Relaxed structures: Fm-3m ZrC(100) on Pmmn CuTe(001)

9 cells of ZrC(100) on 8 of CuTe(001), with [011] along [1-10]; the film is strained by +4.0% and −1.7% in the plane and −0.2% along its normal. The learned potential PET-MAD placed the film on the substrate, for up to three pairs of terminations. DFT then relaxed up to 6 Å on each side of the interface, with the rest of the substrate held and the rest of the film rigid, and the same atoms of each slab alone.

The interface (45 C, 32 Cu, 32 Te and 45 Zr atoms), relaxed in r2SCAN+rVV10:
154
Lattice="-6.3897 7.9688 0 -9.5846 -3.9844 0 0 0 38.4" pbc="T T F"
Te -11.184 -0.013 7.67
Te -7.989 -0.013 7.67
Te -4.795 -0.013 7.67
Te -1.6 -0.013 7.67
Te -14.379 3.971 7.67
Te -11.184 3.971 7.67
Te -7.989 3.971 7.67
Te -4.795 3.971 7.67
Cu -7.986 -2.006 9.333
Cu -11.181 1.978 9.333
Cu -7.986 1.978 9.333
Cu -4.791 1.978 9.333
Cu -1.596 1.978 9.333
Cu -11.181 5.963 9.333
Cu -7.986 5.963 9.333
Cu -4.791 5.963 9.333
Cu -9.579 -0.009 9.851
Cu -6.384 -0.009 9.851
Cu -3.189 -0.009 9.851
Cu -12.774 3.976 9.851
Cu -9.579 3.976 9.851
Cu -6.384 3.976 9.851
Cu -3.189 3.976 9.851
Cu -6.384 7.96 9.851
Te -9.587 -2 11.505
Te -6.393 -2 11.505
Te -12.782 1.985 11.505
Te -9.587 1.985 11.505
Te -6.393 1.985 11.505
Te -3.198 1.985 11.505
Te -9.587 5.969 11.505
Te -6.393 5.969 11.505
Te -4.854 -0.002 14.543
Te -1.605 0.012 14.492
Te -7.961 3.968 14.493
Te -11.211 -0.003 14.572
Te -7.956 -0.004 14.579
Te -14.322 4.001 14.583
Te -11.247 3.957 14.567
Te -4.751 3.985 14.553
Cu -8.005 5.974 16.115
Cu -8.049 -1.982 16.215
Cu -11.125 1.978 16.208
Cu -8.011 2.002 16.176
Cu -4.786 1.99 16.18
Cu -1.584 1.977 16.174
Cu -11.11 5.97 16.155
Cu -4.839 5.976 16.179
Cu -3.178 -0.009 16.642
Cu -0.049 0 16.672
Cu -9.55 3.978 16.66
Cu -6.415 3.992 16.658
Cu -9.595 0 16.757
Cu -6.38 0.026 16.766
Cu -12.766 3.981 16.79
Cu -3.188 3.951 16.764
Te -9.548 5.965 18.322
Te -6.44 5.988 18.328
Te -9.612 -2.022 18.397
Te -6.376 -1.96 18.38
Te -12.788 1.947 18.385
Te -3.186 1.89 18.374
Te -9.559 2.03 18.395
Te -6.401 2.081 18.377
Zr -6.17 -1.578 21.568
C -8.473 -1.331 21.578
Zr -10.781 -1.13 21.564
C -1.379 0.387 21.561
Zr -3.687 0.626 21.567
C -5.983 0.824 21.573
Zr -8.305 1.063 21.565
C -10.613 1.259 21.577
Zr -12.918 1.508 21.568
C -3.518 3.093 21.574
Zr -5.816 3.291 21.567
C -8.124 3.53 21.561
Zr -10.431 3.737 21.573
C -12.738 3.952 21.57
Zr -15.046 4.166 21.574
C -5.626 5.717 21.583
Zr -7.945 5.943 21.559
C -10.265 6.165 21.582
C -10.787 -1.145 23.835
C -3.684 0.631 23.835
C -8.3 1.077 23.834
C -5.818 3.286 23.836
C -10.431 3.727 23.83
C -15.046 4.174 23.829
C -7.946 5.943 23.838
C -6.172 -1.583 23.853
Zr -8.477 -1.362 23.859
Zr -1.38 0.41 23.851
Zr -5.994 0.851 23.857
Zr -10.61 1.295 23.859
C -12.914 1.516 23.853
Zr -3.508 3.066 23.858
Zr -8.122 3.508 23.852
Zr -12.738 3.95 23.856
Zr -5.639 5.719 23.862
Zr -10.253 6.167 23.863
Zr -6.171 -1.583 26.198
C -8.479 -1.362 26.198
Zr -10.786 -1.14 26.198
C -1.379 0.409 26.198
Zr -3.686 0.631 26.198
C -5.994 0.852 26.198
Zr -8.301 1.073 26.198
C -10.608 1.295 26.198
Zr -12.916 1.516 26.198
C -3.509 3.065 26.198
Zr -5.816 3.287 26.198
C -8.124 3.508 26.198
Zr -10.431 3.73 26.198
C -12.738 3.951 26.198
Zr -15.046 4.172 26.198
C -5.639 5.722 26.198
Zr -7.946 5.943 26.198
C -10.254 6.164 26.198
C -6.173 -1.586 28.548
Zr -8.48 -1.36 28.511
C -10.788 -1.143 28.548
Zr -1.38 0.411 28.511
C -3.688 0.627 28.548
Zr -5.995 0.854 28.511
C -8.303 1.07 28.548
Zr -10.61 1.297 28.511
C -12.918 1.513 28.548
Zr -3.51 3.068 28.511
C -5.818 3.284 28.548
Zr -8.125 3.51 28.511
C -10.433 3.726 28.548
Zr -12.74 3.953 28.511
C -15.048 4.169 28.548
Zr -5.64 5.724 28.511
C -7.948 5.94 28.548
Zr -10.255 6.167 28.511
Zr -6.174 -1.585 30.792
Zr -10.789 -1.142 30.792
Zr -3.689 0.629 30.792
Zr -8.304 1.072 30.792
Zr -12.919 1.514 30.792
Zr -5.819 3.285 30.792
Zr -10.434 3.728 30.792
Zr -15.049 4.171 30.792
Zr -7.949 5.942 30.792
C -8.478 -1.365 30.862
C -1.378 0.406 30.862
C -5.993 0.848 30.862
C -10.608 1.291 30.862
C -3.508 3.062 30.862
C -8.123 3.505 30.862
C -12.738 3.947 30.862
C -5.638 5.718 30.862
C -10.253 6.161 30.862

The strained slab of Fm-3m ZrC(100) alone (45 C and 45 Zr atoms), relaxed in r2SCAN+rVV10:
90
Lattice="-6.3897 7.9688 0 -9.5846 -3.9844 0 0 0 22.4" pbc="T T F"
C -8.478 -1.363 6.544
C -1.379 0.407 6.544
C -5.993 0.85 6.544
C -10.608 1.293 6.544
C -3.508 3.064 6.544
C -8.123 3.506 6.544
C -12.738 3.949 6.544
C -5.638 5.72 6.544
C -10.253 6.163 6.544
Zr -6.171 -1.582 6.6
Zr -10.786 -1.14 6.6
Zr -3.686 0.631 6.6
Zr -8.301 1.074 6.6
Zr -12.916 1.517 6.6
Zr -5.816 3.288 6.6
Zr -10.431 3.73 6.6
Zr -15.046 4.173 6.6
Zr -7.946 5.944 6.6
C -6.171 -1.583 8.84
C -10.786 -1.14 8.84
C -3.686 0.631 8.84
C -8.301 1.074 8.84
C -12.916 1.516 8.84
C -5.816 3.287 8.84
C -10.431 3.73 8.84
C -15.046 4.173 8.84
C -7.946 5.944 8.84
Zr -8.479 -1.361 8.87
Zr -1.379 0.41 8.87
Zr -5.994 0.853 8.87
Zr -10.608 1.296 8.87
Zr -3.509 3.066 8.87
Zr -8.123 3.509 8.87
Zr -12.738 3.952 8.87
Zr -5.639 5.723 8.87
Zr -10.253 6.165 8.87
Zr -6.171 -1.582 11.201
C -8.479 -1.361 11.201
Zr -10.786 -1.139 11.201
C -1.379 0.41 11.201
Zr -3.686 0.632 11.201
C -5.994 0.853 11.201
Zr -8.301 1.074 11.201
C -10.608 1.296 11.201
Zr -12.916 1.517 11.201
C -3.509 3.066 11.201
Zr -5.816 3.288 11.201
C -8.123 3.509 11.201
Zr -10.431 3.731 11.201
C -12.738 3.952 11.201
Zr -15.046 4.173 11.201
C -5.639 5.723 11.201
Zr -7.946 5.944 11.201
C -10.253 6.165 11.201
Zr -8.48 -1.358 13.514
Zr -1.38 0.412 13.514
Zr -5.995 0.855 13.514
Zr -10.61 1.298 13.514
Zr -3.51 3.069 13.514
Zr -8.125 3.511 13.514
Zr -12.74 3.954 13.514
Zr -5.64 5.725 13.514
Zr -10.255 6.168 13.514
C -6.173 -1.585 13.551
C -10.788 -1.142 13.551
C -3.688 0.628 13.551
C -8.303 1.071 13.551
C -12.918 1.514 13.551
C -5.818 3.285 13.551
C -10.433 3.727 13.551
C -15.048 4.17 13.551
C -7.948 5.941 13.551
Zr -6.174 -1.584 15.795
Zr -10.789 -1.141 15.795
Zr -3.689 0.63 15.795
Zr -8.304 1.073 15.795
Zr -12.919 1.515 15.795
Zr -5.819 3.286 15.795
Zr -10.434 3.729 15.795
Zr -15.048 4.172 15.795
Zr -7.949 5.943 15.795
C -8.478 -1.364 15.866
C -1.378 0.407 15.866
C -5.993 0.849 15.866
C -10.608 1.292 15.866
C -3.508 3.063 15.866
C -8.123 3.506 15.866
C -12.738 3.948 15.866
C -5.638 5.719 15.866
C -10.253 6.162 15.866
